Relaxed point defects in W7Re2B4C7 (Pmm2)

Each is one defect in a periodic cell, named by the atoms that it adds and removes. Nearby atoms may have rearranged, and its site needn't be the most stable one. Unless it was free, the lattice is the bulk crystal's, which may come from another functional.

One W vacancy (B48C84Re24W83), relaxed in r2SCAN:
239
Lattice="-8.7119 0 5.0361 8.7119 0 5.0361 0 27.3968 0" pbc="T T T"
W 0 0.003 0.001
W 0 2.84 0.008
B 0.004 7.879 0.002
C 0.001 13.698 0
C 0 16.548 0.004
B 0 19.512 0.005
W 0 24.562 0.005
C -0.001 1.423 1.679
C 2.905 1.423 1.679
C 0 4.279 1.677
B -2.897 7.237 1.676
B 0.013 7.248 1.676
B 2.891 7.248 1.676
Re -2.89 9.449 1.691
Re 0.006 9.452 1.674
W -2.895 12.278 1.676
W 0.012 12.269 1.661
W 0.001 15.106 1.672
Re -2.903 17.947 1.683
Re 0.001 17.947 1.682
Re 2.903 17.947 1.682
B 0.001 20.159 1.671
C 0 23.123 1.672
C 0 25.975 1.677
W -4.356 0.003 2.519
W -1.453 0.003 2.518
W 1.452 0.003 2.519
W 4.357 0.003 2.518
W -1.453 2.843 2.514
W 1.452 2.844 2.518
W -4.351 5.662 2.519
W -1.451 5.668 2.521
W 1.452 5.684 2.537
W 4.355 5.668 2.521
B -1.429 7.902 2.521
B 1.452 7.899 2.539
B 4.333 7.902 2.521
C -4.342 10.829 2.512
C -1.433 10.824 2.515
C 4.337 10.824 2.515
C 1.452 10.863 2.469
C -1.447 13.704 2.515
C 1.452 13.687 2.511
C 4.351 13.704 2.515
C -1.451 16.564 2.51
C 1.452 16.56 2.511
B -1.451 19.502 2.512
B 1.452 19.502 2.512
W -4.356 21.735 2.52
W -1.452 21.735 2.521
W 1.452 21.734 2.52
W 4.356 21.735 2.521
W -1.452 24.56 2.514
W 1.452 24.56 2.514
C -7.26 1.428 4.201
C -4.356 1.428 4.199
C -1.452 1.427 4.197
C 1.452 1.426 4.199
C 4.356 1.427 4.197
C 7.26 1.428 4.199
C 1.452 4.249 4.206
C -7.26 4.289 4.206
C -4.356 4.292 4.204
C -1.451 4.293 4.204
C 4.355 4.293 4.204
C 7.26 4.292 4.204
B -7.26 7.224 4.199
B -4.351 7.23 4.201
B -1.431 7.236 4.212
B 1.452 7.226 4.205
B 4.335 7.236 4.212
B 7.255 7.23 4.201
W -4.355 9.455 4.19
W -1.409 9.474 4.206
W 4.313 9.474 4.206
W 1.452 12.183 4.196
W -4.354 12.278 4.196
W -1.454 12.274 4.215
W 4.358 12.274 4.215
W 7.258 12.278 4.196
W -4.355 15.113 4.198
W -1.451 15.109 4.199
W 1.452 15.092 4.197
W 4.355 15.109 4.199
W 7.259 15.113 4.198
W -4.356 17.936 4.192
W -1.451 17.935 4.192
W 1.452 17.931 4.192
W 4.355 17.935 4.192
B -7.26 20.168 4.2
B -4.356 20.17 4.201
B -1.452 20.168 4.201
B 1.452 20.167 4.2
B 4.356 20.168 4.201
B 7.26 20.17 4.201
C -7.26 23.107 4.203
C -4.356 23.107 4.203
C -1.452 23.107 4.203
C 1.452 23.108 4.203
C 4.356 23.107 4.203
C 7.26 23.107 4.203
C -7.26 25.971 4.199
C -4.356 25.972 4.199
C -1.452 25.971 4.198
C 1.452 25.971 4.199
C 4.356 25.971 4.198
C 7.26 25.972 4.199
W -5.808 0.003 5.037
W -2.904 0.003 5.036
W 0 0.003 5.036
W 2.904 0.003 5.036
W 5.808 0.003 5.036
W -5.808 2.84 5.044
W -2.903 2.839 5.041
W 0.002 2.842 5.039
W 2.902 2.842 5.039
W 5.807 2.839 5.041
Re -5.806 5.674 5.032
Re -2.906 5.676 5.035
Re 0.008 5.689 5.032
Re 2.896 5.689 5.032
Re 5.81 5.676 5.035
B -5.812 7.879 5.038
B -2.892 7.887 5.045
B 5.796 7.887 5.045
C -2.905 10.841 5.041
C 5.809 10.841 5.041
C -5.809 10.853 5.023
C -5.809 13.698 5.036
C -2.904 13.697 5.041
C 0.003 13.686 5.037
C 2.901 13.686 5.037
C 5.808 13.697 5.041
C -5.808 16.548 5.04
C -2.904 16.548 5.041
C 0.003 16.543 5.039
C 2.901 16.543 5.039
C 5.808 16.548 5.041
B -5.808 19.512 5.041
B -2.904 19.512 5.041
B 0.001 19.511 5.041
B 2.903 19.511 5.041
B 5.808 19.512 5.041
Re -5.808 21.724 5.03
Re -2.904 21.724 5.03
Re 0 21.723 5.03
Re 2.904 21.723 5.03
Re 5.808 21.724 5.03
W -5.808 24.562 5.041
W -2.904 24.562 5.04
W 0 24.562 5.04
W 2.904 24.562 5.04
W 5.808 24.562 5.04
B 0.039 7.864 5.051
B 2.865 7.864 5.051
C -0.028 10.889 5.078
C 2.932 10.889 5.078
C -2.903 1.425 6.712
C 0.001 1.423 6.713
C 2.903 1.423 6.713
C 5.807 1.425 6.712
C -5.808 4.279 6.713
C -2.905 4.274 6.708
C 0.001 4.276 6.707
C 2.903 4.276 6.707
C 5.809 4.274 6.708
B -2.911 7.237 6.712
B 0.001 7.237 6.706
B 2.903 7.237 6.706
Re -2.918 9.449 6.727
Re 0.002 9.45 6.72
Re 2.902 9.45 6.72
Re -5.814 9.452 6.71
W -5.82 12.269 6.698
W -2.913 12.278 6.713
W -0.014 12.271 6.706
W 2.918 12.271 6.706
W -5.809 15.106 6.708
W -2.907 15.111 6.71
W 0 15.107 6.706
W 2.904 15.107 6.706
W 5.811 15.111 6.71
Re -2.905 17.947 6.719
Re 0 17.947 6.717
Re 2.904 17.947 6.717
B -5.809 20.159 6.707
B -2.904 20.159 6.707
B 0 20.159 6.707
B 2.904 20.159 6.707
B 5.808 20.159 6.707
C -5.808 23.123 6.708
C -2.904 23.122 6.708
C 0 23.122 6.707
C 2.904 23.122 6.707
C 5.808 23.122 6.708
C -5.808 25.975 6.713
C -2.903 25.975 6.713
C 0 25.975 6.713
C 2.904 25.975 6.713
C 5.807 25.975 6.713
B -1.458 7.892 7.543
B 1.452 7.903 7.532
B 4.362 7.892 7.543
C -1.466 10.829 7.548
C 1.452 10.824 7.534
C -1.457 13.698 7.547
C 1.452 13.706 7.542
C 4.361 13.698 7.547
C -4.357 16.564 7.546
C -1.453 16.564 7.545
C 1.452 16.565 7.543
C 4.357 16.564 7.545
B -4.357 19.502 7.548
B -1.452 19.503 7.547
B 1.452 19.502 7.547
B 4.356 19.503 7.547
W -1.452 0.003 7.555
W 1.452 0.003 7.555
W -4.355 2.843 7.55
W -1.451 2.841 7.551
W 1.452 2.842 7.552
W 4.355 2.841 7.551
W -1.457 5.662 7.555
W 1.452 5.664 7.561
W -1.452 21.735 7.556
W 1.452 21.734 7.556
W -4.356 24.56 7.55
W -1.452 24.56 7.55
W 1.452 24.56 7.55
W 4.356 24.56 7.55
W -1.452 9.455 9.226
W 1.452 9.461 9.214
W 1.452 12.279 9.222
W 1.452 15.113 9.23
W -1.452 17.936 9.228
W 1.452 17.936 9.227
Re -0.002 5.674 10.068
C 0.001 10.853 10.059
Re 0 21.724 10.066

One Re vacancy (B48C84Re23W84), relaxed in r2SCAN:
239
Lattice="-8.7119 0 5.0361 8.7119 0 5.0361 0 27.3968 0" pbc="T T T"
W 0 0.002 0
W 0 2.838 0.006
B 0 7.838 0.013
C 0 13.689 0.009
C 0 16.545 0.012
B 0 19.512 0.008
W 0 24.561 0.005
C 0 1.421 1.676
C 0 4.246 1.668
B 0 7.265 1.671
Re -2.92 9.452 1.694
Re 2.92 9.452 1.694
W 0 12.183 1.677
W -2.912 12.275 1.691
W 2.912 12.275 1.691
W 0 15.091 1.677
Re -2.903 17.948 1.686
Re 0 17.943 1.685
Re 2.903 17.948 1.686
B 0 20.158 1.674
C 0 23.123 1.673
C 0 25.974 1.677
W -4.356 0.002 2.518
W -1.452 0.002 2.518
W 1.452 0.002 2.518
W 4.356 0.002 2.518
W -1.449 2.841 2.512
W 1.449 2.841 2.512
W -4.36 5.66 2.523
W -1.446 5.677 2.513
W 1.446 5.677 2.513
W 4.36 5.66 2.523
B -4.364 7.887 2.523
B -1.464 7.867 2.489
B 1.464 7.867 2.489
B 4.364 7.887 2.523
C -1.525 10.888 2.535
C 1.525 10.888 2.535
C -4.359 13.7 2.52
C -1.452 13.69 2.515
C 1.452 13.69 2.515
C 4.359 13.7 2.52
C -1.45 16.561 2.511
C 1.45 16.561 2.511
B -1.452 19.502 2.514
B 1.452 19.502 2.514
W -4.356 21.736 2.522
W -1.452 21.734 2.522
W 1.452 21.734 2.522
W 4.356 21.736 2.522
W -1.452 24.559 2.514
W 1.452 24.559 2.514
C -7.259 1.425 4.199
C -4.355 1.427 4.198
C -1.451 1.426 4.198
C 1.451 1.426 4.198
C 4.355 1.427 4.198
C 7.259 1.425 4.199
C -7.261 4.29 4.202
C -4.354 4.285 4.203
C -1.451 4.293 4.2
C 1.451 4.293 4.2
C 4.354 4.285 4.203
C 7.261 4.29 4.202
B -7.266 7.225 4.203
B -4.365 7.225 4.206
B -1.458 7.233 4.186
B 1.458 7.233 4.186
B 4.365 7.225 4.206
B 7.266 7.225 4.203
W -7.282 9.471 4.216
W -4.375 9.461 4.204
W -1.461 9.475 4.158
W 1.461 9.475 4.158
W 4.375 9.461 4.204
W 7.282 9.471 4.216
W -4.368 12.28 4.209
W -1.47 12.278 4.198
W 1.47 12.278 4.198
W 4.368 12.28 4.209
W -7.261 15.111 4.203
W -4.36 15.116 4.204
W -1.453 15.111 4.2
W 1.453 15.111 4.2
W 4.36 15.116 4.204
W 7.261 15.111 4.203
W -4.357 17.937 4.196
W -1.452 17.937 4.194
W 1.452 17.937 4.194
W 4.357 17.937 4.196
B -7.26 20.169 4.203
B -4.356 20.169 4.203
B -1.452 20.169 4.202
B 1.452 20.169 4.202
B 4.356 20.169 4.203
B 7.26 20.169 4.203
C -7.26 23.107 4.205
C -4.356 23.107 4.204
C -1.452 23.107 4.204
C 1.452 23.107 4.204
C 4.356 23.107 4.204
C 7.26 23.107 4.205
C -7.26 25.97 4.199
C -4.356 25.971 4.198
C -1.452 25.971 4.199
C 1.452 25.971 4.199
C 4.356 25.971 4.198
C 7.26 25.97 4.199
W -5.808 0.002 5.036
W -2.904 0.002 5.036
W 0 0.002 5.037
W 2.904 0.002 5.036
W 5.808 0.002 5.036
W -5.807 2.839 5.04
W -2.903 2.838 5.039
W 0 2.841 5.04
W 2.903 2.838 5.039
W 5.807 2.839 5.04
Re -5.808 5.676 5.031
Re -2.907 5.673 5.032
Re 0 5.681 5.024
Re 2.907 5.673 5.032
Re 5.808 5.676 5.031
B -2.906 7.882 5.037
B 0 7.894 5.008
B 2.906 7.882 5.037
C -2.912 10.849 5.05
C 0 10.843 5.023
C 2.912 10.849 5.05
C -5.813 13.708 5.044
C -2.907 13.699 5.041
C 0 13.706 5.036
C 2.907 13.699 5.041
C 5.813 13.708 5.044
C -2.905 16.55 5.044
C 0 16.55 5.042
C 2.905 16.55 5.044
C -5.81 16.55 5.045
C 5.81 16.55 5.045
B -5.808 19.512 5.044
B -2.904 19.513 5.043
B 0 19.511 5.043
B 2.904 19.513 5.043
B 5.808 19.512 5.044
Re -5.808 21.724 5.032
Re -2.904 21.724 5.031
Re 0 21.724 5.031
Re 2.904 21.724 5.031
Re 5.808 21.724 5.032
W -5.808 24.561 5.041
W -2.904 24.562 5.041
W 0 24.561 5.041
W 2.904 24.562 5.041
W 5.808 24.561 5.041
B -5.828 7.892 5.06
B 5.828 7.892 5.06
C -5.819 10.843 5.054
C 5.819 10.843 5.054
C -5.809 1.422 6.711
C -2.904 1.422 6.712
C 0 1.423 6.713
C 2.904 1.422 6.712
C 5.809 1.422 6.711
C -5.81 4.277 6.707
C -2.903 4.274 6.707
C 0 4.27 6.707
C 2.903 4.274 6.707
C 5.81 4.277 6.707
B -5.802 7.237 6.715
B -2.9 7.238 6.708
B 0 7.238 6.694
B 2.9 7.238 6.708
B 5.802 7.237 6.715
Re -2.902 9.443 6.722
Re 0 9.449 6.698
Re 2.902 9.443 6.722
W -2.902 12.281 6.714
W 0 12.279 6.7
W 2.902 12.281 6.714
W -5.809 15.109 6.713
W -2.904 15.114 6.712
W 0 15.114 6.707
W 2.904 15.114 6.712
W 5.809 15.109 6.713
Re -2.904 17.949 6.721
Re 0 17.949 6.72
Re 2.904 17.949 6.721
B -5.808 20.159 6.71
B -2.904 20.161 6.709
B 0 20.16 6.71
B 2.904 20.161 6.709
B 5.808 20.159 6.71
C -5.808 23.122 6.709
C -2.904 23.122 6.709
C 0 23.122 6.709
C 2.904 23.122 6.709
C 5.808 23.122 6.709
C -5.808 25.974 6.713
C -2.904 25.975 6.713
C 0 25.975 6.713
C 2.904 25.975 6.713
C 5.808 25.974 6.713
W -4.358 2.84 7.549
W -1.451 2.839 7.55
W 1.451 2.839 7.55
W 4.358 2.84 7.549
B -1.445 7.893 7.549
B 1.445 7.893 7.549
C -1.449 10.826 7.542
C 1.449 10.826 7.542
C -1.448 13.7 7.548
C 1.448 13.7 7.548
C -4.355 16.566 7.549
C -1.451 16.566 7.548
C 1.451 16.566 7.548
C 4.355 16.566 7.549
W -1.452 0.001 7.554
W 1.452 0.001 7.554
W -1.449 5.662 7.551
W 1.449 5.662 7.551
C -4.335 10.837 7.561
C 4.335 10.837 7.561
B -4.356 19.504 7.55
B -1.452 19.503 7.55
B 1.452 19.503 7.55
B 4.356 19.504 7.55
W -1.451 21.735 7.558
W 1.451 21.735 7.558
W -4.356 24.56 7.55
W -1.452 24.559 7.551
W 1.452 24.559 7.551
W 4.356 24.56 7.55
W -1.442 12.279 9.223
W 1.442 12.279 9.223
W -1.451 17.936 9.232
W 1.451 17.936 9.232
C 0 10.911 10.007
Re 0 5.68 10.069
Re 0 21.724 10.068

One B vacancy (B47C84Re24W84), relaxed in r2SCAN:
239
Lattice="-8.7119 0 5.0361 8.7119 0 5.0361 0 27.3968 0" pbc="T T T"
C 0 10.856 0.007
C 0 13.699 0.008
C 0 16.55 0.009
B 0 19.512 0.007
W 0 24.558 0.003
B 0 7.893 0.08
C 0 1.412 1.673
C 0 4.258 1.656
B -2.858 7.245 1.675
B 2.858 7.245 1.675
Re -2.906 9.448 1.701
Re 2.906 9.448 1.701
Re 0 9.454 1.697
W -2.907 12.28 1.68
W 0 12.275 1.679
W 2.907 12.28 1.68
W 0 15.115 1.677
Re 0 17.95 1.685
Re -2.904 17.95 1.685
Re 2.904 17.95 1.685
B 0 20.161 1.673
C 0 23.121 1.671
C 0 25.97 1.674
W -1.45 2.831 2.507
W 1.45 2.831 2.507
W -1.431 5.646 2.497
W 1.431 5.646 2.497
W -4.347 5.663 2.52
W 4.347 5.663 2.52
B -4.346 7.889 2.515
B -1.434 7.942 2.501
B 1.434 7.942 2.501
B 4.346 7.889 2.515
C -1.462 10.844 2.522
C 1.462 10.844 2.522
C -4.358 13.7 2.519
C -1.452 13.701 2.518
C 1.452 13.701 2.518
C 4.358 13.7 2.519
C -1.452 16.567 2.513
C 1.452 16.567 2.513
B -1.452 19.503 2.514
B 1.452 19.503 2.514
W -4.356 21.734 2.521
W -1.452 21.734 2.521
W 1.452 21.734 2.521
W 4.356 21.734 2.521
W -1.452 24.556 2.512
W 1.452 24.556 2.512
W -1.452 27.392 2.515
W 1.452 27.392 2.515
C -4.355 1.424 4.195
C -1.452 1.424 4.195
C 1.452 1.424 4.195
C 4.355 1.424 4.195
C -7.256 4.276 4.195
C -4.353 4.289 4.2
C -1.454 4.29 4.192
C 1.454 4.29 4.192
C 4.353 4.289 4.2
C 7.256 4.276 4.195
B -7.293 7.227 4.246
B -4.361 7.229 4.207
B -1.435 7.237 4.167
B 1.435 7.237 4.167
B 4.361 7.229 4.207
B 7.293 7.227 4.246
W -4.362 9.458 4.202
W -1.462 9.459 4.191
W 1.462 9.459 4.191
W 4.362 9.458 4.202
W -7.26 12.274 4.203
W -4.36 12.278 4.207
W -1.456 12.279 4.205
W 1.456 12.279 4.205
W 4.36 12.278 4.207
W 7.26 12.274 4.203
W -7.26 15.116 4.203
W -4.357 15.117 4.204
W -1.452 15.118 4.203
W 1.452 15.118 4.203
W 4.357 15.117 4.204
W 7.26 15.116 4.203
W -4.356 17.939 4.195
W -1.452 17.939 4.195
W 1.452 17.939 4.195
W 4.356 17.939 4.195
B -7.26 20.17 4.202
B -4.356 20.17 4.202
B -1.452 20.171 4.202
B 1.452 20.171 4.202
B 4.356 20.17 4.202
B 7.26 20.17 4.202
C -7.26 23.106 4.202
C -4.356 23.106 4.202
C -1.452 23.106 4.203
C 1.452 23.106 4.203
C 4.356 23.106 4.202
C 7.26 23.106 4.202
C -7.259 25.967 4.196
C -4.356 25.969 4.196
C -1.452 25.968 4.196
C 1.452 25.968 4.196
C 4.356 25.969 4.196
C 7.259 25.967 4.196
W -2.904 -0.002 5.033
W 0 -0.002 5.033
W 2.904 -0.002 5.033
W -5.808 2.831 5.036
W -2.905 2.835 5.036
W 0 2.834 5.034
W 2.905 2.835 5.036
W 5.808 2.831 5.036
Re -5.818 5.668 5.034
Re -2.901 5.676 5.026
Re 0 5.674 5.013
Re 2.901 5.676 5.026
Re 5.818 5.668 5.034
B -5.814 7.885 5.045
B -2.901 7.879 5.039
B 0 7.887 5.04
B 2.901 7.879 5.039
B 5.814 7.885 5.045
C -2.909 10.849 5.049
C 2.909 10.849 5.049
C 0 10.859 5.042
C -5.81 13.701 5.044
C -2.906 13.7 5.044
C 0 13.702 5.042
C 2.906 13.7 5.044
C 5.81 13.701 5.044
C -5.809 16.549 5.045
C -2.904 16.549 5.045
C 0 16.549 5.045
C 2.904 16.549 5.045
C 5.809 16.549 5.045
B -5.808 19.512 5.043
B -2.904 19.513 5.043
B 0 19.512 5.043
B 2.904 19.513 5.043
B 5.808 19.512 5.043
Re -5.808 21.723 5.03
Re -2.904 21.723 5.03
Re 0 21.723 5.03
Re 2.904 21.723 5.03
Re 5.808 21.723 5.03
W -5.808 24.559 5.039
W -2.904 24.559 5.039
W 0 24.559 5.039
W 2.904 24.559 5.039
W 5.808 24.559 5.039
W -5.807 27.394 5.033
W 5.807 27.394 5.033
C -5.813 10.859 5.05
C 5.813 10.859 5.05
C -5.808 1.42 6.709
C -2.905 1.421 6.709
C 0 1.42 6.708
C 2.905 1.421 6.709
C 5.808 1.42 6.709
C -5.815 4.274 6.706
C -2.906 4.276 6.704
C 0 4.273 6.701
C 2.906 4.276 6.704
C 5.815 4.274 6.706
B -2.904 7.238 6.712
B 0 7.239 6.706
B 2.904 7.238 6.712
Re -2.902 9.445 6.726
Re 0 9.445 6.719
Re 2.902 9.445 6.726
W -2.903 12.28 6.714
W 0 12.279 6.71
W 2.903 12.28 6.714
W -5.808 15.116 6.713
W -2.904 15.115 6.713
W 0 15.115 6.712
W 2.904 15.115 6.713
W 5.808 15.116 6.713
Re 0 17.95 6.721
Re -2.904 17.95 6.721
Re 2.904 17.95 6.721
B -5.808 20.161 6.709
B -2.904 20.161 6.709
B 0 20.161 6.709
B 2.904 20.161 6.709
B 5.808 20.161 6.709
C -5.808 23.121 6.707
C -2.904 23.121 6.707
C 0 23.122 6.707
C 2.904 23.121 6.707
C 5.808 23.121 6.707
C -5.808 25.972 6.71
C -2.904 25.973 6.71
C 0 25.973 6.71
C 2.904 25.973 6.71
C 5.808 25.972 6.71
W -4.357 2.837 7.546
W -1.454 2.836 7.543
W 1.454 2.836 7.543
W 4.357 2.837 7.546
C -1.451 10.83 7.549
C 1.451 10.83 7.549
C -4.356 16.566 7.549
C -1.452 16.566 7.549
C 1.452 16.566 7.549
C 4.356 16.566 7.549
B -4.356 19.503 7.55
B -1.452 19.503 7.55
B 1.452 19.503 7.55
B 4.356 19.503 7.55
W -4.356 24.557 7.548
W -1.452 24.557 7.548
W 1.452 24.557 7.548
W 4.356 24.557 7.548
W -4.356 -0.002 7.551
W -1.452 -0.002 7.55
W 1.452 -0.002 7.55
W 4.356 -0.002 7.551
W -1.448 5.661 7.558
W 1.448 5.661 7.558
B -1.446 7.887 7.561
B 1.446 7.887 7.561
C -4.352 10.83 7.555
C 4.352 10.83 7.555
C -1.452 13.699 7.552
C 1.452 13.699 7.552
W -1.452 21.734 7.557
W 1.452 21.734 7.557
C -1.454 1.421 9.229
C 1.454 1.421 9.229
W -1.435 9.449 9.233
W 1.435 9.449 9.233
W -1.451 17.939 9.231
W 1.451 17.939 9.231
W 0 2.821 10.071
Re 0 5.628 10.053
Re 0 21.723 10.067
W 0 27.39 10.069

One C vacancy (B48C83Re24W84), relaxed in r2SCAN:
239
Lattice="-8.7119 0 5.0361 8.7119 0 5.0361 0 27.3968 0" pbc="T T T"
B 0.004 7.879 0.017
C 0.001 10.847 0.013
C 0 13.699 0.007
C 0 16.549 0.008
B 0 19.513 0.005
C -0.005 1.412 1.659
C 0.015 4.262 1.694
C 2.889 4.262 1.694
B -2.899 7.236 1.682
B 0.01 7.223 1.687
B 2.894 7.223 1.687
Re -2.901 9.446 1.691
Re 0.006 9.438 1.694
Re 2.898 9.438 1.694
W -2.903 12.28 1.679
W 0 12.278 1.678
W 2.904 12.278 1.678
W 0 15.116 1.676
Re -2.904 17.951 1.683
Re 0 17.951 1.683
Re 2.904 17.951 1.683
B 0 20.162 1.67
C 0 23.122 1.667
C -0.001 25.972 1.668
W -1.448 2.833 2.513
W 1.452 2.79 2.481
W -4.354 5.657 2.522
W -1.441 5.656 2.534
W 4.344 5.656 2.534
B -4.353 7.892 2.522
B -1.449 7.898 2.521
B 1.452 7.873 2.536
B 4.353 7.898 2.521
C -4.352 10.833 2.52
C -1.45 10.833 2.515
C 1.452 10.837 2.518
C -4.356 13.699 2.518
C -1.452 13.699 2.517
C 1.452 13.7 2.518
C -1.452 16.566 2.512
C 1.452 16.566 2.512
B -1.452 19.503 2.511
B 1.452 19.503 2.511
W -4.356 21.735 2.518
W -1.452 21.734 2.518
W 1.452 21.734 2.518
W 4.356 21.734 2.518
W -1.452 24.557 2.508
W 1.452 24.555 2.508
W -1.453 27.392 2.51
W 1.452 27.388 2.512
W 1.452 5.647 2.568
C -4.356 1.427 4.19
C -1.452 1.426 4.196
C 1.452 1.432 4.182
C 4.356 1.426 4.196
C -7.26 4.29 4.198
C -4.359 4.291 4.204
C -1.43 4.291 4.209
C 4.334 4.291 4.209
C 7.263 4.291 4.204
B -7.26 7.224 4.201
B -4.36 7.222 4.211
B -1.457 7.234 4.215
B 1.452 7.199 4.239
B 4.361 7.234 4.215
B 7.264 7.222 4.211
W -7.26 9.457 4.199
W -4.356 9.455 4.202
W -1.454 9.457 4.203
W 1.452 9.464 4.201
W 4.358 9.457 4.203
W 7.26 9.455 4.202
W -7.26 12.278 4.205
W -4.355 12.278 4.206
W -1.452 12.279 4.204
W 1.452 12.28 4.204
W 4.356 12.279 4.204
W 7.259 12.278 4.206
W -7.26 15.117 4.202
W -4.356 15.118 4.203
W -1.452 15.118 4.202
W 1.452 15.119 4.203
W 4.356 15.118 4.202
W 7.26 15.118 4.203
W -4.356 17.94 4.194
W -1.452 17.94 4.194
W 1.452 17.941 4.194
W 4.356 17.94 4.194
B -7.26 20.171 4.2
B -4.356 20.172 4.2
B -1.452 20.171 4.2
B 1.452 20.172 4.2
B 4.356 20.171 4.2
B 7.26 20.172 4.2
C -7.26 23.107 4.198
C -4.356 23.108 4.199
C -1.452 23.107 4.199
C 1.452 23.108 4.199
C 4.356 23.107 4.199
C 7.26 23.108 4.199
C -4.356 25.97 4.191
C -1.452 25.971 4.193
C 1.452 25.969 4.191
C 4.356 25.971 4.193
W -5.807 -0.002 5.025
W -2.905 0 5.03
W 0.001 -0.001 5.027
W 2.902 -0.001 5.027
W 5.809 0 5.03
W -5.808 2.834 5.031
W -2.905 2.837 5.036
W -0.001 2.833 5.018
W 2.905 2.833 5.018
W 5.809 2.837 5.036
Re -8.706 5.667 5.037
Re -5.814 5.667 5.037
Re -2.91 5.67 5.037
Re 5.814 5.67 5.037
C -5.809 10.847 5.049
C -2.907 10.85 5.05
C 5.811 10.85 5.05
C 0 10.855 5.049
C 2.904 10.855 5.049
C -5.808 13.699 5.044
C -2.904 13.699 5.043
C 0 13.702 5.043
C 2.904 13.702 5.043
C 5.808 13.699 5.043
C -5.808 16.549 5.044
C -2.904 16.548 5.044
C 5.808 16.548 5.044
C 0 16.55 5.044
C 2.904 16.55 5.044
B -5.808 19.513 5.041
B -2.904 19.513 5.041
B 0 19.513 5.041
B 2.904 19.513 5.041
B 5.808 19.513 5.041
Re -5.808 21.723 5.027
Re -2.904 21.723 5.027
Re 0 21.723 5.027
Re 2.904 21.723 5.027
Re 5.808 21.723 5.027
W -5.808 24.559 5.034
W -2.904 24.56 5.035
W 0 24.559 5.035
W 2.904 24.559 5.035
W 5.808 24.56 5.035
Re -0.041 5.714 5.055
Re 2.945 5.714 5.055
B -5.812 7.879 5.053
B -2.907 7.883 5.051
B 0.006 7.9 5.051
B 2.898 7.9 5.051
B 5.811 7.883 5.051
C -5.803 1.412 6.696
C -2.905 1.42 6.707
C -0.002 1.425 6.699
C 2.906 1.425 6.699
C 5.809 1.42 6.707
C -2.906 4.271 6.708
C 0.007 4.275 6.671
C 2.897 4.275 6.671
C 5.81 4.271 6.708
B -2.909 7.236 6.718
B -0.004 7.25 6.713
B 2.908 7.25 6.713
Re -2.907 9.446 6.727
Re -0.008 9.446 6.726
Re 2.912 9.446 6.726
W -2.905 12.28 6.715
W -0.001 12.279 6.716
W 2.905 12.279 6.716
W -5.808 15.116 6.712
W -2.904 15.116 6.712
W 0 15.116 6.712
W 2.904 15.116 6.712
W 5.808 15.116 6.712
Re -2.904 17.951 6.719
Re 0 17.951 6.719
Re 2.904 17.951 6.719
B -5.808 20.162 6.706
B -2.904 20.162 6.706
B 0 20.162 6.707
B 2.904 20.162 6.707
B 5.808 20.162 6.706
C -5.807 23.122 6.704
C -2.904 23.123 6.704
C 0 23.123 6.704
C 2.904 23.123 6.704
C 5.808 23.123 6.704
C -5.807 25.972 6.704
C -2.903 25.974 6.706
C 0 25.974 6.704
C 2.904 25.974 6.704
C 5.807 25.974 6.706
W -1.452 0 7.547
W 1.452 -0.001 7.544
W 4.356 0 7.547
W -4.36 2.833 7.55
W -1.452 2.838 7.543
W 1.452 2.838 7.53
W 4.356 2.838 7.543
W 1.452 5.659 7.53
C -4.356 16.566 7.548
C -1.452 16.566 7.548
C 1.452 16.566 7.548
C 4.356 16.566 7.548
B -4.356 19.503 7.547
B -1.452 19.504 7.547
B 1.452 19.503 7.548
B 4.356 19.504 7.547
W -4.356 24.557 7.545
W -1.452 24.558 7.544
W 1.452 24.558 7.543
W 4.356 24.558 7.544
W -4.355 27.392 7.546
W -1.454 5.657 7.558
B -1.455 7.892 7.558
B 1.452 7.908 7.552
C -4.358 10.833 7.551
C -1.456 10.833 7.556
C 1.452 10.843 7.553
C -4.355 13.699 7.553
C -1.452 13.699 7.554
C 1.452 13.701 7.555
W -1.452 21.735 7.554
W 1.452 21.735 7.554
C -1.452 1.427 9.226
C 1.452 1.424 9.219
W -1.452 17.94 9.23
W 1.452 17.94 9.23
C -1.452 25.97 9.227
C 1.452 25.97 9.226
W -0.001 -0.002 10.062
W 0 2.834 10.067
Re 0 21.723 10.063
W 0 24.559 10.07
